Relaxed structures from a DFT study of interstitial H in amorphous In-Ga-Zn oxide (In:Ga:Zn = 1:2:1)

They can include metastable forms and reference structures, such as a clean host or a free molecule. Learned potentials proposed many of the starting structures, and made any amorphous part.

A periodic cell (Ga36HIn18O99Zn18, charge +1), relaxed in r2SCAN:
172
Lattice="12.8631 0 0 0 12.8631 0 0 0 12.8631" pbc="T T T"
Ga 9.629 11.455 0.018
In 4.065 1.248 0.244
Ga 1.992 6.018 0.181
O 5.274 12.396 0.162
O 3.593 5.066 0.336
O 9.823 5.06 0.406
O 2.08 7.854 0.439
In 3.17 9.714 0.38
O 12.55 9.822 0.383
O 7.168 9.891 0.385
O 12.009 7.172 0.545
O 6.764 5.023 0.591
O 8.296 7.387 0.669
Zn 0.291 1.867 0.813
O 12.063 3.826 0.8
O 2.219 2.239 1.015
Ga 10.265 3.038 1.034
Ga 0.483 8.424 1.229
Ga 6.604 3.245 1.283
In 6.314 8.278 1.293
O 8.382 2.459 1.436
O 4.792 2.821 1.444
O 0.236 12.622 1.386
Ga 3.05 3.778 1.661
In 10.236 6.925 1.708
O 1.583 5.133 1.79
Ga 5.074 11.655 1.831
O 9.799 11.935 1.825
O 11.351 1.683 1.915
O 4.782 9.794 1.919
O 2.01 10.265 2.036
O 3.486 12.747 1.975
Ga 12.766 4.63 2.325
Ga 1.74 12.04 2.322
Ga 11.49 12.562 2.454
O 10.304 8.764 2.738
O 0.408 8.272 3.027
O 6.293 12.351 2.959
O 11.591 5.824 3.1
O 6.131 7.266 3.051
O 6.682 3.704 3.286
O 8.924 6.381 3.266
In 8.269 11.767 3.288
Zn 2.994 1.405 3.351
Zn 7.111 5.645 3.414
Zn 8.333 2.414 3.484
O 3.213 3.408 3.522
O 12.177 11.099 3.546
O 0.203 3.344 3.604
O 10.004 3.486 3.555
Ga 11.787 9.332 3.628
O 1.51 0.285 3.745
Zn 2.05 9.204 3.716
Ga 11.516 2.35 3.839
Zn 8.751 8.359 3.793
O 7.35 9.779 3.813
O 11.29 0.535 4.137
O 3.453 7.981 4.13
In 5.268 8.995 4.091
Ga 9.964 5.206 4.316
O 8.381 0.762 4.389
In 5.054 3.323 4.6
Zn 12.723 6.699 4.585
Zn 1.726 3.999 4.706
Zn 5.372 12.392 4.689
O 4.361 1.223 4.839
O 4.33 10.762 4.881
O 9.436 11.066 4.979
Zn 0.684 12.048 4.993
O 1.537 5.872 5.121
O 8.217 5.129 5.344
O 12.052 8.45 5.252
O 1.648 10.246 5.301
Ga 3.162 6.701 5.37
Ga 10.75 12.225 5.448
O 4.498 5.364 5.454
O 11.047 5.735 5.708
O 11.585 2.625 5.808
O 8.984 8.264 5.801
In 7.807 10.065 5.927
O 6.222 8.314 5.997
O 6.766 12.007 6.043
O 1.926 2.625 6.133
Ga 8.067 0.622 6.243
H 10.917 2.015 6.186
Ga 3.088 10.893 6.343
O 7.187 2.318 6.367
O 12.248 11.752 6.405
Ga 3.332 1.397 6.451
In 7.632 6.782 6.482
Zn 0.186 9.783 6.523
Zn 10.73 7.881 6.583
O 2.313 12.653 6.555
O 4.643 3.02 6.727
O 9.977 0.506 6.778
Ga 0.281 2.617 6.921
Zn 8.079 3.928 6.879
O 3.419 7.612 7.051
Ga 4.734 4.825 7.217
Ga 11.072 4.96 7.39
O 6.512 5.202 7.628
O 4.463 10.681 7.644
In 5.154 8.753 7.71
O 4.54 0.673 7.849
Ga 5.981 1.927 7.771
O 12.676 4.151 7.782
O 11.754 9.158 7.772
O 0.1 1.118 7.914
O 7.146 10.16 7.947
O 1.66 10.473 7.932
Ga 6.02 11.807 7.947
O 9.615 3.99 8.01
O 7.286 0.437 8.101
Ga 1.109 12.341 8.077
Ga 11.28 0.295 8.191
O 10.941 6.633 8.21
O 8.248 7.055 8.439
O 3.682 5.288 8.626
Ga 2.776 6.911 8.65
O 1.035 6.506 8.85
Zn 12.464 7.708 9.021
O 9.613 11.481 9.006
Ga 11.305 10.331 9.138
O 12.313 11.884 9.108
O 5.634 2.859 9.292
Ga 8.441 10.066 9.268
O 5.566 7.658 9.416
Zn 8.705 0.315 9.462
O 10.51 1.3 9.525
In 6.858 6.011 9.624
Ga 9.707 7.178 9.582
O 2.253 12.634 9.558
Ga 4.059 0.21 9.695
In 0.656 4.607 9.687
O 9.922 9.041 9.671
O 2.079 3.147 9.751
O 5.559 12.027 9.834
Zn 3.895 3.689 9.878
In 9.769 3.267 10.014
O 3.039 8.263 9.957
In 1.889 10.079 9.958
O 12.686 9.393 10.248
O 8.091 1.904 10.411
O 11.61 4.083 10.494
Zn 1.731 1.496 10.644
O 7.378 9.746 10.684
Ga 6.682 3.165 10.771
O 8.079 4.525 10.797
O 11.098 6.934 10.839
O 5.423 4.779 10.88
Ga 4.702 8.295 10.887
O 3.756 1.431 11.068
O 8.275 7.071 11.056
Zn 11.319 1.021 11.284
O 0.956 5.498 11.66
O 4.556 9.89 11.701
In 6.308 11.227 11.706
O 0.321 1.016 11.82
In 11.485 8.714 11.854
O 2.012 10.872 11.857
O 11.072 12.063 11.935
In 11.751 5.346 12.143
Ga 8.205 8.758 12.095
O 9.993 2.222 12.214
O 8.21 12.46 12.168
Ga 8.258 1.446 12.341
O 6.569 2.315 12.433
O 5.282 7.345 12.421
O 9.759 9.664 12.445
In 0.191 11.697 12.352
Ga 5.21 5.509 12.549
Ga 8.285 5.729 12.458

A periodic cell (Ga36HIn18O99Zn18, charge +1), relaxed in HSE06:
172
Lattice="12.8631 0 0 0 12.8631 0 0 0 12.8631" pbc="T T T"
Ga 9.625 11.459 0.021
In 4.074 1.24 0.246
Ga 1.977 6.011 0.184
O 5.276 12.391 0.154
O 3.582 5.068 0.33
O 9.815 5.079 0.394
O 2.063 7.847 0.445
In 3.148 9.704 0.374
O 12.551 9.809 0.368
O 7.136 9.872 0.368
O 6.759 5.029 0.571
O 11.98 7.176 0.55
O 8.288 7.392 0.668
Zn 0.291 1.859 0.812
O 12.033 3.829 0.802
O 2.228 2.23 1.003
Ga 10.257 3.015 1.021
Ga 0.46 8.407 1.222
Ga 6.624 3.256 1.274
In 6.291 8.267 1.274
O 4.808 2.828 1.403
O 0.231 12.613 1.395
O 8.397 2.512 1.472
Ga 3.051 3.767 1.642
In 10.219 6.917 1.715
O 1.57 5.11 1.777
Ga 5.078 11.641 1.817
O 9.791 11.933 1.83
O 11.347 1.687 1.925
O 4.771 9.789 1.901
O 2.022 10.281 2.028
O 3.495 12.748 1.962
Ga 12.752 4.622 2.321
Ga 1.75 12.048 2.314
Ga 11.481 12.566 2.461
O 10.313 8.747 2.746
O 6.297 12.328 2.944
O 6.127 7.284 3.037
O 0.412 8.291 3.019
O 11.59 5.821 3.1
O 6.655 3.72 3.297
O 8.927 6.382 3.277
In 8.268 11.78 3.297
Zn 3.01 1.39 3.351
Zn 7.107 5.66 3.425
Zn 8.332 2.434 3.498
O 3.218 3.399 3.5
O 0.196 3.344 3.601
O 10.004 3.486 3.636
Ga 11.79 9.332 3.629
O 12.151 11.104 3.56
O 1.526 0.269 3.747
Zn 2.059 9.213 3.709
Zn 8.76 8.372 3.805
O 7.349 9.785 3.832
Ga 11.512 2.355 3.856
O 11.28 0.541 4.136
In 5.279 8.998 4.087
O 3.464 7.997 4.15
Ga 9.962 5.217 4.336
O 8.356 0.767 4.389
In 5.035 3.337 4.591
Zn 12.724 6.699 4.583
Zn 1.728 3.991 4.694
Zn 5.39 12.396 4.679
O 4.368 1.231 4.839
O 4.341 10.765 4.861
O 9.417 11.084 4.982
Zn 0.683 12.042 4.995
O 1.545 5.871 5.103
O 12.063 8.455 5.249
O 1.66 10.251 5.309
O 8.213 5.166 5.362
Ga 3.163 6.7 5.366
Ga 10.746 12.225 5.441
O 4.486 5.358 5.451
O 11.052 5.744 5.72
O 11.621 2.604 5.824
O 8.982 8.282 5.816
In 7.804 10.074 5.927
O 6.22 8.311 6.005
O 6.769 12.01 6.046
O 1.943 2.632 6.146
Ga 8.071 0.622 6.243
H 10.946 2.008 6.201
Ga 3.107 10.908 6.319
O 7.224 2.316 6.41
O 12.236 11.756 6.403
Ga 3.345 1.397 6.45
In 7.638 6.805 6.498
Zn 0.192 9.795 6.53
Zn 10.74 7.883 6.581
O 2.329 12.65 6.561
O 4.673 3.025 6.71
O 9.979 0.497 6.78
Ga 0.302 2.616 6.94
Zn 8.082 3.951 6.884
O 3.414 7.594 7.057
Ga 4.747 4.824 7.209
Ga 11.086 4.964 7.398
O 6.509 5.223 7.632
O 4.477 10.668 7.613
In 5.136 8.741 7.697
Ga 5.992 1.924 7.778
O 12.679 4.141 7.803
O 11.77 9.147 7.775
O 4.54 0.69 7.854
O 0.119 1.105 7.91
O 7.162 10.165 7.94
Ga 6.026 11.793 7.948
O 9.633 3.989 8.003
O 1.669 10.479 7.961
O 7.276 0.418 8.104
Ga 1.137 12.339 8.098
Ga 11.304 0.281 8.174
O 10.934 6.63 8.22
O 8.247 7.042 8.448
O 3.691 5.281 8.615
Ga 2.768 6.887 8.649
O 1.033 6.49 8.871
Zn 12.451 7.689 9.034
O 9.629 11.473 8.998
Ga 11.306 10.323 9.126
O 12.321 11.87 9.1
O 5.643 2.86 9.295
Ga 8.445 10.076 9.267
Zn 8.732 0.326 9.409
O 5.561 7.678 9.411
O 10.532 1.3 9.507
In 6.848 6.027 9.624
Ga 9.698 7.184 9.587
O 2.262 12.675 9.561
Ga 4.064 0.216 9.695
In 0.642 4.602 9.713
O 9.917 9.041 9.659
O 2.076 3.173 9.808
O 5.542 12.008 9.827
Zn 3.902 3.695 9.874
In 9.779 3.267 9.988
O 3.025 8.238 9.959
In 1.849 10.024 9.964
O 12.662 9.371 10.253
O 8.111 1.917 10.377
O 11.594 4.091 10.504
Zn 1.747 1.495 10.661
O 7.39 9.769 10.684
Ga 6.704 3.186 10.758
O 8.089 4.538 10.773
O 5.436 4.791 10.874
O 11.071 6.939 10.855
Ga 4.684 8.288 10.885
O 3.774 1.421 11.081
O 8.25 7.082 11.058
Zn 11.324 1.005 11.271
O 0.922 5.507 11.676
O 4.535 9.875 11.706
In 6.287 11.213 11.697
O 0.322 1.004 11.828
O 1.982 10.843 11.839
In 11.462 8.715 11.859
O 11.076 12.059 11.953
In 11.725 5.351 12.149
Ga 8.195 8.764 12.095
O 9.985 2.197 12.213
O 8.204 12.452 12.171
Ga 8.263 1.429 12.279
O 6.622 2.335 12.419
O 5.259 7.337 12.416
O 9.748 9.67 12.444
In 0.187 11.692 12.368
Ga 5.201 5.503 12.542
Ga 8.28 5.742 12.45

A periodic cell (Ga36HIn18O99Zn18, charge -1), relaxed in r2SCAN:
172
Lattice="12.8631 0 0 0 12.8631 0 0 0 12.8631" pbc="T T T"
In 3.949 1.175 0.198
O 5.239 12.373 0.151
Ga 1.993 5.997 0.315
O 3.614 5.072 0.438
O 9.848 5.096 0.432
In 3.173 9.667 0.381
O 12.51 9.833 0.373
O 7.15 9.859 0.423
O 2.093 7.828 0.55
Zn 0.234 1.782 0.638
O 6.789 4.989 0.602
O 12.033 7.188 0.6
O 8.296 7.382 0.72
O 12.042 3.748 0.834
O 2.188 2.213 0.96
Ga 10.279 2.864 1.018
Ga 0.481 8.477 1.25
O 4.833 2.761 1.303
Ga 6.675 3.18 1.26
In 6.294 8.24 1.307
O 0.226 12.609 1.312
O 8.466 2.593 1.59
Ga 3.089 3.687 1.677
In 10.261 6.905 1.734
Ga 5.043 11.615 1.81
O 9.833 11.894 1.804
O 11.362 1.594 1.912
O 1.564 5.011 1.857
O 4.761 9.747 1.932
O 1.988 10.229 2.03
O 3.452 12.701 1.988
Ga 1.676 12.003 2.295
Ga 12.742 4.478 2.394
Ga 11.48 12.609 2.491
O 10.313 8.734 2.796
O 6.254 12.22 2.982
O 11.621 5.76 3.142
O 6.202 7.253 3.091
O 0.403 8.267 3.051
O 6.649 3.674 3.303
O 8.964 6.325 3.287
In 8.292 11.723 3.264
Zn 2.991 1.328 3.412
Zn 7.128 5.584 3.439
Zn 8.403 2.47 3.541
O 3.281 3.308 3.54
O 12.242 11.114 3.491
O 1.446 0.28 3.701
O 0.188 3.279 3.749
Zn 2.1 9.176 3.703
Ga 11.795 9.361 3.65
Zn 8.736 8.293 3.805
O 7.39 9.753 3.85
O 10.103 3.421 3.864
O 3.483 7.91 4.079
In 5.297 8.952 4.123
O 11.195 0.506 4.238
Ga 11.568 2.304 4.237
O 8.221 0.74 4.27
Ga 10.022 5.205 4.382
Zn 12.795 6.716 4.531
In 5.132 3.182 4.718
Zn 5.275 12.266 4.675
Zn 1.77 3.925 4.76
O 4.325 1.121 4.917
O 4.271 10.636 4.93
O 9.505 11.075 5.016
Zn 0.682 12.039 4.99
O 1.577 5.827 5.112
O 1.611 10.224 5.233
Ga 3.205 6.656 5.349
O 12.063 8.435 5.264
O 8.216 5.149 5.352
O 4.548 5.334 5.466
Ga 10.728 12.284 5.691
O 11.088 5.747 5.789
O 8.99 8.224 5.824
In 7.883 10.062 5.948
O 6.249 8.286 6.029
O 6.69 11.917 6.016
Ga 7.807 0.629 6.07
O 1.913 2.539 6.143
H 9.219 2.674 6.103
O 6.835 2.321 6.183
O 11.794 2.298 6.186
Ga 3.006 10.792 6.406
Ga 3.259 1.298 6.512
In 7.635 6.753 6.525
Zn 0.166 9.79 6.497
O 12.339 11.861 6.497
Zn 10.736 7.888 6.593
O 2.253 12.562 6.556
Zn 8.071 3.819 6.745
O 9.566 0.399 6.806
O 4.477 3.023 6.837
O 3.447 7.626 7.005
Ga 0.455 2.526 7.247
Ga 4.749 4.821 7.234
Ga 10.296 2.132 7.257
Ga 11.221 5.034 7.488
O 6.559 5.114 7.637
In 5.173 8.755 7.723
O 11.655 9.284 7.734
O 4.464 10.665 7.668
Ga 5.835 1.925 7.782
O 1.624 10.311 7.838
O 4.449 0.635 7.905
O 12.796 4.176 7.884
Ga 6.024 11.782 7.945
O 7.162 0.507 7.998
O 7.195 10.16 7.962
O 9.793 3.93 8.058
Ga 0.998 12.286 8.086
O 11.035 6.693 8.282
O 0.759 1.262 8.508
O 8.331 6.921 8.466
Ga 2.818 6.967 8.628
O 3.762 5.371 8.655
O 1.075 6.581 8.828
Zn 12.546 7.849 8.893
Zn 8.894 0.354 9.005
O 10.601 1.537 9.053
O 9.616 11.441 9.083
Ga 11.291 10.434 9.151
O 5.661 2.869 9.324
Ga 8.449 10.049 9.337
O 5.627 7.644 9.409
O 12.52 11.797 9.368
O 2.366 12.202 9.528
In 6.884 5.962 9.648
Ga 9.733 7.166 9.639
Ga 4.044 0.02 9.719
O 9.936 9.018 9.712
In 0.729 4.735 9.795
O 5.635 11.978 9.837
Zn 3.986 3.779 9.933
O 3.111 8.31 9.919
In 1.89 10.117 9.936
O 2.185 3.348 9.995
O 8.18 1.797 10.237
In 9.908 3.224 10.21
O 12.7 9.29 10.226
Zn 11.754 0.523 10.28
Zn 1.702 1.524 10.387
O 11.711 4.133 10.557
Ga 6.799 3.109 10.733
O 7.361 9.68 10.716
O 8.156 4.47 10.784
O 5.491 4.767 10.926
Ga 4.755 8.289 10.882
O 3.67 1.281 11.011
O 10.937 6.865 11.007
O 8.179 7.04 11.101
O 0.323 0.956 11.622
O 4.584 9.868 11.722
In 6.331 11.198 11.733
O 11.065 12.031 11.737
O 0.957 5.612 11.754
In 11.491 8.683 11.839
O 1.983 10.775 11.914
Ga 8.344 1.287 12.08
Ga 8.206 8.734 12.147
O 9.951 2.206 12.171
In 11.764 5.341 12.244
O 8.2 12.347 12.218
In 0.173 11.694 12.278
O 6.765 2.264 12.393
O 5.256 7.318 12.441
Ga 8.307 5.723 12.493
O 9.767 9.632 12.476
Ga 5.223 5.478 12.593
Ga 9.722 11.447 12.835

A periodic cell (Ga36HIn18O99Zn18, charge -1), relaxed in HSE06:
172
Lattice="12.8631 0 0 0 12.8631 0 0 0 12.8631" pbc="T T T"
O 5.264 12.381 0.139
In 3.973 1.173 0.192
Ga 1.973 5.977 0.334
O 3.602 5.069 0.45
O 9.831 5.2 0.394
In 3.156 9.642 0.378
O 12.514 9.817 0.378
O 7.124 9.871 0.411
Zn 0.254 1.719 0.635
O 6.774 4.995 0.586
O 12 7.198 0.601
O 2.077 7.808 0.564
O 8.245 7.411 0.718
O 11.96 3.772 0.854
O 2.204 2.19 0.952
Ga 10.288 2.789 1
Ga 6.686 3.191 1.249
Ga 0.46 8.451 1.25
O 4.845 2.76 1.285
In 6.269 8.252 1.29
O 0.265 12.558 1.321
O 8.484 2.639 1.604
Ga 3.085 3.67 1.668
In 10.237 6.907 1.735
O 11.39 1.509 1.781
Ga 5.068 11.601 1.785
O 9.82 11.887 1.809
O 1.537 4.968 1.853
O 4.756 9.746 1.913
O 2.013 10.223 2.032
O 3.486 12.697 1.97
Ga 1.726 11.994 2.288
Ga 12.705 4.463 2.397
Ga 11.487 12.595 2.483
O 10.31 8.72 2.801
O 0.397 8.276 3.049
O 6.265 12.199 2.97
O 11.61 5.762 3.144
O 6.196 7.275 3.075
O 6.636 3.684 3.312
O 8.958 6.321 3.292
In 8.292 11.732 3.272
Zn 3.024 1.31 3.404
Zn 7.117 5.6 3.437
Zn 8.409 2.479 3.549
O 3.288 3.296 3.527
O 12.195 11.116 3.514
O 1.491 0.248 3.703
Zn 2.103 9.168 3.7
Ga 11.79 9.353 3.651
O 0.169 3.27 3.754
Zn 8.732 8.298 3.813
O 10.119 3.414 3.894
O 7.385 9.758 3.87
O 3.494 7.913 4.095
In 5.304 8.947 4.129
O 11.198 0.544 4.216
O 8.205 0.747 4.27
Ga 11.575 2.332 4.344
Ga 10.022 5.208 4.385
Zn 12.78 6.705 4.544
In 5.127 3.188 4.716
Zn 1.773 3.917 4.743
Zn 5.292 12.257 4.667
O 4.343 1.126 4.92
O 4.283 10.629 4.927
O 9.483 11.102 5.014
Zn 0.685 12.022 4.978
O 1.581 5.822 5.101
O 1.62 10.22 5.233
Ga 3.203 6.649 5.346
O 12.061 8.437 5.264
O 8.229 5.173 5.37
O 4.54 5.327 5.46
Ga 10.73 12.297 5.661
O 11.11 5.716 5.783
O 8.987 8.24 5.834
In 7.882 10.072 5.946
O 6.245 8.273 6.042
O 6.698 11.924 6.018
Ga 7.814 0.634 6.074
H 9.257 2.676 6.102
O 6.864 2.325 6.215
O 11.822 2.285 6.241
O 1.931 2.553 6.159
Ga 3.011 10.794 6.397
Ga 3.268 1.297 6.507
In 7.646 6.768 6.539
Zn 0.169 9.8 6.502
O 12.326 11.856 6.465
Zn 10.739 7.911 6.603
O 2.265 12.562 6.56
Zn 8.087 3.831 6.749
O 9.574 0.407 6.799
O 4.504 3.028 6.818
O 3.434 7.608 7.01
Ga 4.761 4.824 7.225
Ga 10.307 2.128 7.284
Ga 0.493 2.54 7.285
Ga 11.229 5.034 7.49
O 6.553 5.143 7.642
O 4.482 10.65 7.647
In 5.15 8.736 7.712
O 11.678 9.272 7.75
Ga 5.841 1.921 7.789
O 1.636 10.316 7.835
O 4.44 0.653 7.912
O 12.799 4.175 7.916
Ga 6.038 11.763 7.944
O 7.153 0.491 8.004
O 7.221 10.171 7.953
O 9.806 3.926 8.062
Ga 1.034 12.286 8.101
O 11.015 6.692 8.261
O 0.815 1.265 8.52
O 8.328 6.922 8.472
O 3.753 5.368 8.632
Ga 2.798 6.953 8.627
O 1.064 6.573 8.879
Zn 8.895 0.355 8.992
Zn 12.51 7.823 8.958
O 10.598 1.541 9.075
Ga 11.301 10.438 9.139
O 9.628 11.449 9.098
O 5.652 2.877 9.322
Ga 8.457 10.064 9.337
O 12.518 11.809 9.331
O 5.623 7.66 9.407
O 2.384 12.164 9.532
In 6.881 5.984 9.646
Ga 9.73 7.182 9.638
Ga 4.044 0.011 9.713
O 9.933 9.028 9.695
In 0.708 4.733 9.835
O 5.626 11.963 9.828
Zn 3.978 3.8 9.915
O 3.104 8.304 9.908
In 1.88 10.101 9.929
O 2.177 3.373 10.046
O 8.164 1.822 10.208
In 9.893 3.237 10.206
O 12.69 9.319 10.238
Zn 11.752 0.496 10.294
Zn 1.712 1.535 10.41
O 11.68 4.153 10.571
Ga 6.793 3.138 10.724
O 7.369 9.697 10.713
O 8.141 4.493 10.764
O 5.485 4.788 10.919
O 11.006 6.905 10.948
Ga 4.738 8.287 10.877
O 3.667 1.253 11.017
O 8.199 7.062 11.093
O 0.336 0.923 11.623
O 4.574 9.854 11.733
In 6.319 11.19 11.72
O 0.924 5.596 11.788
In 11.481 8.704 11.845
O 11.084 12.015 11.756
O 1.969 10.733 11.906
Ga 8.322 1.283 12.028
O 9.913 2.213 12.146
In 11.73 5.364 12.247
Ga 8.195 8.756 12.15
O 8.205 12.349 12.192
In 0.184 11.669 12.294
O 6.778 2.284 12.381
O 5.235 7.314 12.436
Ga 8.278 5.762 12.487
O 9.76 9.641 12.474
Ga 5.202 5.477 12.59
Ga 9.718 11.456 12.836

A periodic cell (Ga36In18O99Zn18), relaxed in r2SCAN:
171
Lattice="12.8631 0 0 0 12.8631 0 0 0 12.8631" pbc="T T T"
O 5.25 12.356 0.134
In 4.021 1.195 0.157
Ga 1.994 5.998 0.291
Zn 0.38 1.894 0.43
O 3.621 5.089 0.425
In 3.161 9.693 0.369
O 7.151 9.803 0.407
O 12.503 9.814 0.383
O 9.875 4.983 0.457
O 2.095 7.831 0.513
O 6.792 5 0.588
O 12.049 7.148 0.6
O 8.358 7.34 0.725
O 2.255 2.252 0.844
O 12.108 3.607 0.79
Ga 10.223 2.907 1.046
Ga 0.487 8.45 1.234
O 4.843 2.775 1.33
Ga 6.661 3.215 1.284
In 6.281 8.212 1.296
O 0.155 12.794 1.326
Ga 3.099 3.701 1.643
O 8.417 2.674 1.655
In 10.278 6.892 1.749
O 1.553 5.001 1.824
Ga 5.02 11.626 1.804
O 9.842 11.903 1.814
O 4.751 9.753 1.919
O 3.434 12.73 1.945
O 1.963 10.289 1.994
O 11.056 1.732 2.256
Ga 1.622 12.06 2.286
Ga 12.754 4.416 2.366
Ga 11.447 12.665 2.528
O 10.338 8.732 2.793
O 6.262 12.231 2.946
O 0.429 8.253 3.032
O 11.588 5.672 3.106
O 6.19 7.27 3.094
O 6.617 3.728 3.343
O 8.971 6.331 3.303
In 8.293 11.727 3.269
Zn 3.047 1.306 3.395
O 12.308 11.115 3.399
O 3.226 3.309 3.5
Zn 7.129 5.623 3.495
Zn 8.36 2.483 3.587
Ga 11.831 9.378 3.616
O 1.482 0.302 3.719
Zn 2.107 9.23 3.671
O 0.148 3.268 3.763
Zn 8.768 8.309 3.817
O 7.419 9.768 3.85
O 3.469 7.949 4.092
In 5.292 8.979 4.107
Ga 11.484 2.278 4.163
O 11.347 0.432 4.327
O 8.245 0.726 4.277
O 9.959 3.377 4.3
Ga 9.988 5.216 4.432
Zn 12.783 6.719 4.474
In 5.048 3.285 4.651
Zn 1.733 3.93 4.731
Zn 5.321 12.295 4.652
O 4.394 1.164 4.882
O 4.282 10.684 4.885
Zn 0.634 12.064 4.963
O 1.547 5.832 5.085
O 9.502 11.123 5.088
O 12.077 8.455 5.229
O 1.618 10.263 5.214
Ga 3.162 6.677 5.34
O 8.188 5.227 5.39
O 4.488 5.339 5.464
O 11.101 5.828 5.778
O 9 8.246 5.842
Ga 10.751 12.288 5.753
O 6.226 8.33 6.026
In 7.878 10.069 5.953
O 6.71 11.932 6.009
Ga 7.868 0.609 6.085
O 11.879 2.269 6.168
O 2.05 2.618 6.178
O 7.132 2.347 6.314
Ga 3.026 10.844 6.36
Ga 3.352 1.306 6.489
Zn 0.21 9.759 6.482
O 12.362 11.829 6.542
O 2.293 12.609 6.537
In 7.609 6.827 6.559
Zn 10.762 7.864 6.566
O 9.643 0.59 6.769
O 4.657 3.015 6.773
Zn 8.052 3.947 6.817
O 3.421 7.599 7.015
Ga 0.554 2.528 7.201
Ga 4.745 4.821 7.229
Ga 10.585 2.046 7.416
Ga 11.232 4.998 7.42
O 6.529 5.183 7.645
O 4.473 10.683 7.631
In 5.115 8.756 7.718
O 11.718 9.201 7.726
Ga 5.964 1.917 7.781
O 9.8 3.739 7.765
O 1.656 10.35 7.821
O 4.534 0.655 7.881
O 12.766 4.118 7.888
Ga 6.049 11.758 7.944
O 7.223 0.432 8.026
O 7.21 10.145 7.963
Ga 0.997 12.276 8.033
O 11.037 6.595 8.322
O 0.674 1.228 8.457
O 8.353 6.851 8.486
Ga 2.818 6.929 8.644
O 3.762 5.328 8.668
O 1.083 6.505 8.827
Zn 12.564 7.77 8.884
O 9.671 11.416 9.005
Zn 8.896 0.315 9.073
Ga 11.335 10.363 9.131
O 10.631 1.488 9.183
O 5.725 2.874 9.302
Ga 8.482 10.038 9.318
O 5.612 7.656 9.4
O 12.582 11.711 9.384
O 2.387 12.282 9.513
Ga 9.743 7.124 9.649
Ga 4.098 0.037 9.693
In 6.855 5.967 9.665
O 9.957 8.983 9.69
In 0.729 4.665 9.783
O 5.648 11.944 9.831
O 2.181 3.265 9.899
Zn 3.996 3.691 9.92
O 3.083 8.316 9.898
In 1.85 10.158 9.922
O 12.708 9.21 10.222
Zn 11.802 0.42 10.298
Zn 1.748 1.419 10.288
O 8.187 1.755 10.285
In 9.903 3.142 10.338
O 11.676 4.114 10.546
O 7.41 9.678 10.708
Ga 6.805 3.101 10.756
O 8.194 4.432 10.786
O 5.502 4.732 10.924
Ga 4.718 8.287 10.869
O 3.769 1.335 10.966
O 10.861 6.827 11.082
O 8.136 7.005 11.118
O 0.381 0.915 11.576
O 0.959 5.548 11.74
O 4.569 9.867 11.707
In 6.331 11.155 11.727
In 11.492 8.658 11.838
O 11.077 12.009 11.761
O 1.965 10.799 11.9
Ga 8.303 1.236 12.13
Ga 8.218 8.699 12.14
O 8.197 12.298 12.236
O 9.934 2.115 12.261
In 11.78 5.303 12.252
O 6.753 2.254 12.418
O 5.248 7.316 12.42
In 0.168 11.693 12.359
Ga 8.339 5.696 12.508
O 9.775 9.609 12.476
Ga 5.229 5.481 12.573
Ga 9.729 11.416 12.852
